Relaxed structures from a DFT study of an O vacancy near the interface of amorphous Al2O3 on SnO(001)

They can include metastable forms and reference structures, such as a clean host or a free molecule. Learned potentials proposed many of the starting structures, and made any amorphous part.

A reaction's end (Al50HO122Sn48, charge +1), relaxed in r2SCAN+rVV10:
221
Lattice="10.7281 0 0 0 10.7281 0 0 0 28.4067" pbc="T T T"
Sn 7.089 2.012 1.649
Sn 9.975 4.732 1.619
Sn 7.149 7.43 1.631
Sn 9.7 10.104 1.637
Sn 1.76 2.03 1.694
Sn 4.548 4.694 1.659
Sn 1.837 7.443 1.842
Sn 4.288 10.055 1.865
O 8.567 3.388 2.699
O 8.615 6.072 2.735
O 0.3 0.72 2.808
O 5.649 0.669 2.845
O 5.931 6.037 2.832
O 3.252 6.061 2.847
O 5.712 8.71 2.838
O 0.343 8.78 2.808
O 8.323 0.727 2.909
O 5.881 3.349 2.911
O 0.508 3.401 2.93
O 3.2 3.376 2.851
O 0.582 6.094 2.905
O 8.4 8.757 2.894
O 2.959 0.707 3.007
O 3.023 8.722 3.148
Sn 7.277 4.711 3.915
Sn 4.447 2.058 4.032
Sn 9.775 2.064 3.956
Sn 1.878 4.699 4.014
Sn 4.532 7.339 4.049
Sn 9.809 7.407 3.961
Sn 7.054 10.081 4.003
Sn 1.592 10.118 4.071
Sn 1.77 1.953 6.494
Sn 7.143 1.974 6.478
Sn 9.954 4.621 6.477
Sn 4.581 4.696 6.475
Sn 1.799 7.321 6.504
Sn 7.171 7.361 6.495
Sn 4.367 10.045 6.515
Sn 9.727 9.968 6.506
O 0.343 0.577 7.618
O 3.206 3.332 7.559
O 8.592 3.28 7.599
O 3.232 6.007 7.643
O 8.605 5.972 7.575
O 0.355 8.615 7.631
O 5.736 8.722 7.62
O 8.382 0.607 7.695
O 5.707 0.668 7.654
O 0.532 3.258 7.735
O 5.898 3.348 7.684
O 0.567 5.94 7.712
O 5.923 6.041 7.713
O 3.055 8.69 7.711
O 3.028 0.66 7.753
O 8.408 8.649 7.778
Sn 9.82 1.926 8.774
Sn 4.454 2.027 8.76
Sn 1.919 4.624 8.782
Sn 7.285 4.658 8.764
Sn 9.845 7.275 8.8
Sn 4.49 7.353 8.797
Sn 1.681 9.988 8.801
Sn 7.048 10.03 8.802
Sn 4.524 4.48 11.054
Sn 10.028 4.438 11.242
Sn 1.912 7.258 11.25
Sn 1.829 1.794 11.271
Sn 7.229 1.838 11.287
Sn 9.74 9.869 11.252
Sn 4.363 10.083 11.413
Sn 7.068 7.3 11.478
O 3.321 3.202 12.213
O 0.371 0.458 12.308
O 8.706 3.036 12.386
O 8.672 5.722 12.41
O 0.665 5.842 12.414
O 3.414 5.981 12.36
O 0.314 8.492 12.358
O 8.399 0.388 12.457
O 5.75 0.774 12.536
O 0.636 3.134 12.498
O 2.975 8.686 12.513
O 5.684 8.798 12.529
O 3.04 0.626 12.731
O 8.393 8.436 12.664
H 5.689 5.524 12.831
O 6.159 6.308 13.19
Sn 9.892 7.114 13.389
Sn 2.046 4.54 13.503
Sn 9.968 1.786 13.635
Sn 4.452 2.037 13.694
Sn 7.515 4.322 13.725
Sn 1.616 9.934 13.682
Sn 7.08 9.995 13.71
Sn 4.308 7.466 13.831
O 10.546 4.54 15.612
Al 10.446 6.508 15.903
O 1.558 6.248 16.059
O 3.092 8.819 16.393
Al 1.407 4.529 16.571
O 0.13 8.183 16.651
O 8.971 6.032 16.9
O 2.633 3.457 16.986
Al 1.913 7.717 16.962
Al 9.564 4.357 17.086
O 8.911 0.03 17.29
O 0.583 1.621 17.281
O 8.657 2.948 17.547
O 5.843 4.027 17.643
Al 9.888 9.274 17.632
Al 3.889 9.787 17.577
Al 2.213 1.99 17.794
O 3.426 0.707 17.857
Al 9.721 1.503 17.869
O 8.327 8.517 17.94
O 5.669 9.391 17.956
O 0.308 4.698 18.052
Al 7.352 10.201 18.169
Al 6.988 2.958 18.358
Al 8.374 6.826 18.368
O 4.362 6.7 18.462
O 1.731 7.099 18.645
O 6.724 1.217 18.678
O 6.768 6.617 18.89
Al 5.766 5.116 19.009
Al 5.549 7.89 18.962
O 3.049 9.32 19.078
O 10.72 9.419 19.202
Al 0.511 5.907 19.377
O 9.602 1.236 19.588
O 9.469 6.175 19.58
O 2.215 1.934 19.654
Al 3.254 6.155 19.685
Al 3.021 0.269 19.82
O 7.11 4.061 19.786
Al 1.592 8.568 19.93
O 7.694 10.102 19.952
O 1.914 5 20.168
O 4.593 5.146 20.415
Al 9.547 10.069 20.447
Al 6.441 0.77 20.455
O 4.574 0.574 20.639
O 5.691 8.386 20.689
Al 2.107 3.297 20.794
O 0.552 7.268 20.775
O 3.002 7.357 21.019
Al 9.992 2.024 21.066
O 1.899 9.995 21.08
O 8.947 8.462 21.302
O 6.255 2.289 21.407
Al 9.416 6.675 21.361
Al 7.233 8.994 21.528
O 0.585 3.051 21.585
Al 7.256 3.878 21.565
O 10.066 0.399 21.823
O 8.857 3.145 21.823
O 3.575 3.162 21.783
O 7.864 5.798 21.884
Al 4.465 7.917 21.904
Al 4.635 1.786 21.956
Al 1.486 6.428 22.084
O 6.868 10.673 22.092
Al 4.348 4.834 22.216
O 10.583 5.58 22.346
O 4.988 6.484 22.724
Al 2.101 9.483 22.743
Al 10.113 3.899 22.928
O 2.632 5.281 22.888
O 6.022 4.313 23
O 3.862 9.21 22.955
Al 6.731 6.332 23.14
O 6.905 8.228 23.09
O 1.493 7.848 23.228
Al 10.504 0.572 23.537
O 4.394 1.071 23.546
Al 7.391 0.601 23.609
O 1.367 10.616 23.84
O 10.497 2.292 23.923
O 7.295 2.259 24.121
O 8.953 10.67 24.12
O 9.116 4.396 24.342
Al 4.672 9.968 24.349
O 4.002 3.666 24.635
Al 2.659 4.818 24.623
Al 5.868 3.343 24.67
O 7.147 6.614 24.846
O 6.419 10.388 24.818
Al 1.449 7.439 24.937
Al 6.936 8.427 24.899
Al 3.736 1.825 25.084
O 1.073 4.293 25.189
O 5.137 8.396 25.254
Al 8.39 2.975 25.426
O 2.892 6.43 25.407
O 10.673 6.715 25.467
Al 0.49 2.537 25.571
O 3.602 10.602 25.623
O 2.099 1.83 25.695
Al 10.089 5.019 25.7
O 1.425 8.907 25.811
Al 1.683 10.726 25.803
O 5.295 2.025 25.882
O 6.982 4.013 25.902
Al 9.096 10.588 25.91
O 10.693 0.582 25.973
O 8.473 8.85 26.029
Al 4.323 7.197 26.298
Al 6.32 0.73 26.42
O 8.024 1.174 26.423
Al 7.066 5.697 26.35
O 9.856 3.314 26.452
Al 9.595 7.542 26.677
O 8.771 5.965 26.87
O 5.551 6.217 27.002
O 3.425 8.233 27.435
Al 3.885 9.988 27.374
Al 1.602 8.683 27.596
O 5.527 10.494 27.59
O 2.133 10.402 27.688
O 10.683 8.139 27.9

A reaction's end (Al50HO122Sn48, charge +1), relaxed in HSE06+D3(BJ):
221
Lattice="10.7281 0 0 0 10.7281 0 0 0 28.4067" pbc="T T T"
Sn 7.115 1.92 1.721
Sn 4.562 4.585 1.711
Sn 9.967 4.706 1.691
Sn 7.157 7.33 1.699
Sn 9.707 10.084 1.71
Sn 1.773 2.006 1.751
Sn 1.828 7.431 1.866
Sn 4.306 9.955 1.889
O 8.58 3.332 2.751
O 3.246 6.004 2.814
O 8.618 6.016 2.842
O 5.668 0.537 2.886
O 0.317 0.73 2.86
O 3.22 3.315 2.946
O 5.933 5.903 2.875
O 0.584 6.11 2.949
O 5.708 8.581 2.881
O 8.399 8.7 2.924
O 0.346 8.788 2.866
O 2.98 0.638 3.004
O 8.343 0.668 3.011
O 5.898 3.217 2.978
O 0.525 3.413 2.978
O 3.023 8.658 3.19
Sn 9.796 2.04 4.016
Sn 7.274 4.617 3.979
Sn 1.893 4.688 4.045
Sn 9.821 7.384 4.014
Sn 4.461 1.947 4.074
Sn 4.516 7.237 4.067
Sn 7.057 9.99 4.051
Sn 1.618 10.089 4.103
Sn 1.788 1.94 6.534
Sn 7.153 1.886 6.517
Sn 4.584 4.553 6.521
Sn 9.95 4.626 6.516
Sn 1.811 7.307 6.533
Sn 7.18 7.263 6.53
Sn 4.377 9.917 6.534
Sn 9.738 9.985 6.54
O 5.724 0.506 7.627
O 0.352 0.625 7.646
O 8.6 3.256 7.604
O 3.242 5.923 7.611
O 3.035 0.558 7.703
O 3.226 3.244 7.681
O 5.926 5.882 7.71
O 8.61 5.944 7.656
O 0.572 5.982 7.735
O 5.739 8.564 7.668
O 0.369 8.665 7.655
O 8.395 0.584 7.769
O 5.914 3.192 7.751
O 0.542 3.301 7.756
O 3.065 8.597 7.804
O 8.416 8.625 7.755
Sn 4.481 1.862 8.808
Sn 9.829 1.937 8.797
Sn 1.909 4.617 8.794
Sn 7.278 4.563 8.792
Sn 4.495 7.226 8.798
Sn 9.857 7.292 8.816
Sn 7.053 9.94 8.817
Sn 1.696 9.977 8.814
Sn 10.01 4.49 11.248
Sn 4.544 4.628 11.171
Sn 1.827 1.796 11.268
Sn 7.133 7.15 11.321
Sn 1.853 7.306 11.287
Sn 9.733 9.936 11.293
Sn 7.183 1.771 11.386
Sn 4.373 9.836 11.405
O 0.341 0.557 12.32
O 3.274 5.925 12.279
O 3.497 3.209 12.386
O 8.688 3.163 12.389
O 5.985 5.623 12.445
O 8.654 5.837 12.411
O 0.608 5.925 12.425
O 0.344 8.593 12.416
O 5.695 0.421 12.499
O 0.683 3.211 12.454
O 5.733 8.433 12.482
O 8.383 0.446 12.568
O 3.006 0.543 12.608
O 8.428 8.474 12.574
H 6.178 2.935 12.729
O 3.03 8.566 12.701
Sn 9.891 7.186 13.393
Sn 2.025 4.518 13.513
Sn 9.934 1.872 13.633
Sn 7.373 4.48 13.63
Sn 4.438 1.78 13.698
Sn 4.436 7.17 13.71
Sn 7.075 9.824 13.68
Sn 1.646 9.943 13.717
O 10.501 4.573 15.633
Al 10.42 6.534 15.914
O 1.526 6.27 16.065
O 3.096 8.806 16.384
Al 1.372 4.553 16.566
O 0.116 8.212 16.66
O 2.579 3.45 16.944
O 8.952 6.06 16.918
Al 1.896 7.733 16.963
Al 9.549 4.391 17.122
O 8.888 0.048 17.3
O 0.549 1.62 17.3
O 8.645 2.98 17.58
Al 9.872 9.297 17.646
Al 3.87 9.789 17.57
O 5.824 4.041 17.666
O 3.387 0.706 17.848
Al 2.18 1.998 17.786
Al 9.693 1.52 17.89
O 8.314 8.541 17.954
O 5.654 9.409 17.96
O 0.3 4.727 18.063
Al 7.337 10.22 18.184
Al 6.969 2.981 18.383
Al 8.362 6.854 18.384
O 4.359 6.712 18.474
O 1.725 7.12 18.647
O 6.714 1.237 18.692
O 6.756 6.638 18.893
Al 5.747 5.143 19.016
Al 5.539 7.909 18.965
O 3.035 9.334 19.071
O 10.704 9.438 19.21
Al 0.504 5.938 19.384
O 9.582 1.24 19.604
O 2.213 1.959 19.643
O 9.462 6.201 19.583
Al 3.242 6.181 19.691
Al 3.011 0.288 19.804
O 7.083 4.087 19.801
Al 1.583 8.59 19.927
O 7.677 10.119 19.961
O 1.903 5.028 20.172
O 4.57 5.163 20.413
Al 6.422 0.783 20.46
Al 9.533 10.086 20.452
O 4.558 0.601 20.628
O 5.68 8.404 20.687
Al 2.095 3.319 20.782
O 0.546 7.293 20.771
O 2.993 7.38 21.019
Al 9.98 2.029 21.075
O 1.898 10.013 21.068
O 8.93 8.477 21.3
O 6.244 2.3 21.41
Al 9.404 6.693 21.36
Al 7.219 9.014 21.522
O 0.567 3.074 21.556
Al 7.242 3.89 21.57
O 10.062 0.407 21.825
O 3.558 3.18 21.774
O 8.844 3.159 21.81
Al 4.619 1.808 21.945
O 7.861 5.815 21.889
Al 4.459 7.932 21.899
Al 1.48 6.444 22.07
O 6.843 10.687 22.089
Al 4.335 4.851 22.205
O 10.576 5.6 22.326
O 4.98 6.497 22.709
Al 2.095 9.492 22.725
Al 10.104 3.919 22.897
O 2.625 5.301 22.877
O 3.853 9.224 22.944
O 6.005 4.329 22.987
Al 6.717 6.355 23.123
O 6.884 8.246 23.077
O 1.49 7.86 23.214
Al 10.492 0.583 23.543
O 4.383 1.088 23.53
Al 7.364 0.623 23.597
O 1.357 10.623 23.816
O 10.495 2.311 23.885
O 7.281 2.279 24.108
O 8.925 10.693 24.094
O 9.113 4.41 24.314
Al 4.661 9.988 24.33
O 3.987 3.679 24.617
Al 2.652 4.835 24.606
Al 5.852 3.358 24.653
O 7.129 6.637 24.825
O 6.401 10.405 24.806
Al 1.448 7.453 24.918
Al 6.92 8.445 24.88
Al 3.722 1.839 25.061
O 1.067 4.311 25.168
O 5.126 8.421 25.246
Al 8.378 3.004 25.393
O 2.888 6.443 25.39
O 10.672 6.728 25.44
Al 0.482 2.561 25.526
O 3.588 10.622 25.597
O 2.082 1.841 25.664
Al 10.082 5.036 25.668
Al 1.67 0.011 25.768
O 1.423 8.921 25.786
O 10.672 0.587 25.909
O 5.279 2.045 25.86
O 6.971 4.036 25.873
Al 9.068 10.604 25.875
O 8.466 8.863 25.999
Al 7.057 5.719 26.323
Al 4.315 7.214 26.282
Al 6.297 0.749 26.405
O 8.002 1.178 26.411
O 9.848 3.326 26.413
Al 9.595 7.558 26.642
O 8.767 5.984 26.83
O 5.545 6.237 26.979
Al 3.865 10 27.339
O 3.408 8.246 27.416
Al 1.59 8.703 27.568
O 5.486 10.537 27.579
O 2.123 10.417 27.661
O 10.681 8.151 27.864

A reaction's end (Al50HO122Sn48, charge +1), relaxed in HSE06+D3(BJ):
221
Lattice="10.7281 0 0 0 10.7281 0 0 0 28.4067" pbc="T T T"
Sn 7.245 1.916 1.721
Sn 4.648 4.577 1.712
Sn 10.055 4.717 1.695
Sn 7.2 7.327 1.701
Sn 9.78 10.094 1.715
Sn 1.904 2.001 1.758
Sn 1.861 7.428 1.867
Sn 4.374 9.951 1.882
O 5.781 0.527 2.843
O 0.436 0.733 2.843
O 8.71 3.339 2.772
O 3.29 5.996 2.793
O 8.666 6.023 2.83
O 0.656 3.415 2.95
O 5.982 5.896 2.893
O 5.745 8.574 2.886
O 8.435 8.705 2.908
O 0.381 8.792 2.879
O 3.098 0.634 3.041
O 8.457 0.677 3.048
O 6.027 3.207 2.959
O 3.351 3.311 2.977
O 0.627 6.112 2.976
O 3.058 8.646 3.18
Sn 9.926 2.044 4.02
Sn 7.359 4.617 3.982
Sn 1.984 4.686 4.046
Sn 9.863 7.389 4.018
Sn 7.128 9.994 4.047
Sn 4.595 1.936 4.075
Sn 4.559 7.23 4.063
Sn 1.696 10.086 4.108
Sn 1.943 1.923 6.537
Sn 7.309 1.882 6.536
Sn 4.687 4.55 6.518
Sn 10.047 4.625 6.53
Sn 1.868 7.298 6.52
Sn 7.23 7.273 6.548
Sn 4.476 9.91 6.548
Sn 9.823 9.99 6.537
O 5.873 0.507 7.602
O 0.502 0.609 7.617
O 3.309 5.92 7.589
O 0.422 8.664 7.643
O 3.384 3.231 7.705
O 6.065 3.201 7.726
O 0.69 3.294 7.695
O 8.744 3.266 7.677
O 5.982 5.878 7.741
O 8.655 5.94 7.681
O 0.625 5.987 7.737
O 5.778 8.552 7.684
O 8.474 8.629 7.743
O 3.182 0.543 7.767
O 8.552 0.592 7.824
O 3.108 8.579 7.796
Sn 4.642 1.859 8.814
Sn 9.99 1.928 8.813
Sn 2.018 4.615 8.79
Sn 7.371 4.569 8.802
Sn 4.548 7.21 8.807
Sn 9.921 7.298 8.816
Sn 1.776 9.953 8.801
Sn 7.155 9.959 8.852
Sn 1.891 1.665 11.173
Sn 10.242 4.458 11.179
Sn 1.94 7.264 11.284
Sn 7.182 7.254 11.257
Sn 9.743 9.955 11.287
Sn 7.26 2 11.393
Sn 4.834 4.56 11.405
Sn 4.501 9.98 11.397
O 1.177 3.299 12.223
O 0.456 0.552 12.262
O 8.676 5.829 12.254
O 9.143 3.128 12.405
O 3.294 5.865 12.401
O 0.347 8.574 12.395
O 0.611 5.913 12.454
O 5.986 5.939 12.499
O 5.788 8.631 12.452
O 5.813 0.603 12.607
O 8.435 8.481 12.551
O 3.077 8.606 12.598
O 8.531 0.456 12.696
O 3.107 0.644 12.708
Sn 9.86 7.155 13.348
O 4.271 3.376 13.383
Sn 7.501 4.395 13.404
Sn 1.981 4.626 13.593
Sn 10.015 1.723 13.685
Sn 4.547 7.254 13.682
Sn 1.682 9.876 13.68
Sn 7.161 9.873 13.712
Sn 4.502 1.358 14.109
H 4.557 3.89 14.151
O 10.442 4.574 15.631
Al 10.347 6.537 15.895
O 1.455 6.275 16.068
O 3.02 8.821 16.384
Al 1.304 4.553 16.569
O 0.045 8.223 16.639
O 2.524 3.455 16.94
O 8.893 6.069 16.914
Al 1.822 7.744 16.956
Al 9.482 4.397 17.112
O 8.828 0.057 17.292
O 0.489 1.632 17.304
O 8.58 2.983 17.57
Al 9.809 9.304 17.637
Al 3.807 9.797 17.565
O 5.754 4.039 17.654
O 3.324 0.714 17.85
Al 2.118 2.007 17.791
Al 9.631 1.529 17.889
O 8.252 8.55 17.948
O 5.592 9.414 17.952
O 0.234 4.723 18.065
Al 7.275 10.225 18.175
Al 6.906 2.985 18.373
Al 8.301 6.863 18.377
O 4.297 6.713 18.465
O 1.659 7.129 18.639
O 6.652 1.242 18.682
O 6.693 6.642 18.879
Al 5.683 5.148 19.003
Al 5.476 7.913 18.955
O 2.98 9.339 19.07
O 10.645 9.446 19.2
Al 0.442 5.942 19.377
O 9.519 1.247 19.601
O 2.155 1.966 19.644
O 9.401 6.211 19.577
Al 3.182 6.186 19.685
Al 2.953 0.293 19.802
O 7.021 4.094 19.787
Al 1.523 8.596 19.921
O 7.617 10.127 19.952
O 1.843 5.034 20.165
O 4.511 5.168 20.405
Al 9.475 10.094 20.444
Al 6.365 0.789 20.453
O 4.502 0.607 20.623
O 5.623 8.407 20.678
Al 2.039 3.327 20.782
O 0.487 7.3 20.766
O 2.935 7.385 21.012
Al 9.924 2.036 21.071
O 1.839 10.019 21.062
O 8.873 8.486 21.292
O 6.188 2.307 21.399
Al 9.347 6.702 21.353
Al 7.161 9.02 21.513
O 0.511 3.081 21.555
Al 7.186 3.899 21.557
O 10.007 0.413 21.818
O 3.504 3.187 21.769
O 8.788 3.169 21.801
Al 4.565 1.814 21.938
O 7.803 5.822 21.878
Al 4.403 7.937 21.891
Al 1.422 6.451 22.064
O 6.788 10.693 22.081
Al 4.279 4.857 22.198
O 10.519 5.607 22.319
O 4.924 6.503 22.702
Al 2.04 9.498 22.719
Al 10.047 3.926 22.891
O 2.568 5.306 22.869
O 3.798 9.229 22.936
O 5.951 4.335 22.978
Al 6.662 6.36 23.115
O 6.83 8.252 23.069
O 1.436 7.866 23.209
Al 10.439 0.587 23.537
O 4.33 1.093 23.522
Al 7.314 0.628 23.589
O 1.305 10.628 23.81
O 10.436 2.315 23.881
O 7.229 2.284 24.097
O 8.873 10.694 24.087
O 9.06 4.417 24.309
Al 4.609 9.994 24.321
Al 5.801 3.364 24.644
O 3.935 3.686 24.608
Al 2.599 4.841 24.598
O 7.08 6.643 24.816
O 6.35 10.411 24.797
Al 1.397 7.458 24.913
Al 6.87 8.45 24.873
Al 3.67 1.846 25.053
O 1.015 4.315 25.159
O 5.076 8.426 25.237
Al 8.328 3.008 25.385
O 2.838 6.448 25.383
O 10.622 6.732 25.434
Al 0.43 2.566 25.519
O 3.538 10.628 25.589
O 2.03 1.846 25.657
Al 10.031 5.041 25.663
Al 1.62 0.015 25.764
O 5.228 2.053 25.85
O 1.376 8.926 25.782
O 10.622 0.589 25.905
O 6.921 4.041 25.864
Al 9.018 10.608 25.867
O 8.418 8.868 25.996
Al 7.009 5.724 26.316
Al 4.267 7.219 26.273
Al 6.248 0.757 26.391
O 7.953 1.185 26.397
O 9.797 3.33 26.407
Al 9.549 7.561 26.642
O 8.718 5.987 26.824
O 5.496 6.242 26.97
Al 3.82 10.005 27.33
O 3.365 8.252 27.408
Al 1.547 8.705 27.564
O 5.44 10.548 27.568
O 2.08 10.419 27.661
O 10.642 8.145 27.863
